Relaxed structures: Ag9In4 with Au on 11 of 36 Ag sites and Zn on 3 of 16 In sites

The cell and atoms relaxed within their starting symmetry. The learned potential PET-MAD chose the sites of any additives.

The crystal (Ag25Au11In13Zn3), relaxed in r2SCAN:
{"group": "Cm", "cell": {"a": 14.018, "b": 13.939, "c": 9.85, "beta": 90.55}, "sites": [["Ag", "2a", 0.0079, 0.5, 0.841], ["Ag", "2a", 0.1024, 0, 0.116], ["Ag", "2a", 0.146, 0.5, 0.3459], ["Ag", "2a", 0.1701, 0, 0.8353], ["Ag", "2a", 0.1772, 0, 0.5286], ["Ag", "2a", 0.3267, 0.5, 0.8236], ["Ag", "2a", 0.3342, 0, 0.3378], ["Ag", "2a", 0.3902, 0.5, 0.1071], ["Ag", "2a", 0.4895, 0.5, 0.3561], ["Ag", "2a", 0.4946, 0, 0.1338], ["Ag", "2a", 0.4955, 0.5, 0.6473], ["Ag", "4b", 0.1768, 0.326, 0.5005], ["Ag", "4b", 0.1776, 0.1758, 0.0003], ["Ag", "4b", 0.318, 0.3235, 0.9955], ["Ag", "4b", 0.3371, 0.1222, 0.8353], ["Ag", "4b", 0.4965, 0.1598, 0.6576], ["Ag", "4b", 0.497, 0.3929, 0.8977], ["Ag", "4b", 0.4995, 0.3243, 0.1778], ["Au", "2a", 0.3081, 0.5, 0.5214], ["Au", "4b", 0.0186, 0.1766, 0.4803], ["Au", "4b", 0.1491, 0.3317, 0.1862], ["Au", "4b", 0.1736, 0.3622, 0.7989], ["Au", "4b", 0.3102, 0.163, 0.5291], ["Au", "4b", 0.3592, 0.159, 0.1481], ["In", "2a", 0.1862, 0.5, 0.0298], ["In", "4b", 0.0128, 0.3115, 0.9629], ["In", "4b", 0.1451, 0.1743, 0.7019], ["In", "4b", 0.1828, 0.1448, 0.3048], ["In", "4b", 0.3309, 0.3508, 0.3188], ["In", "4b", 0.3629, 0.3263, 0.6806], ["In", "4b", 0.4884, 0.1385, 0.3669], ["Zn", "2a", 0.1269, 0.5, 0.6209], ["Zn", "2a", 0.2935, 0, 0.0452], ["Zn", "2a", 0.379, 0, 0.624]]}
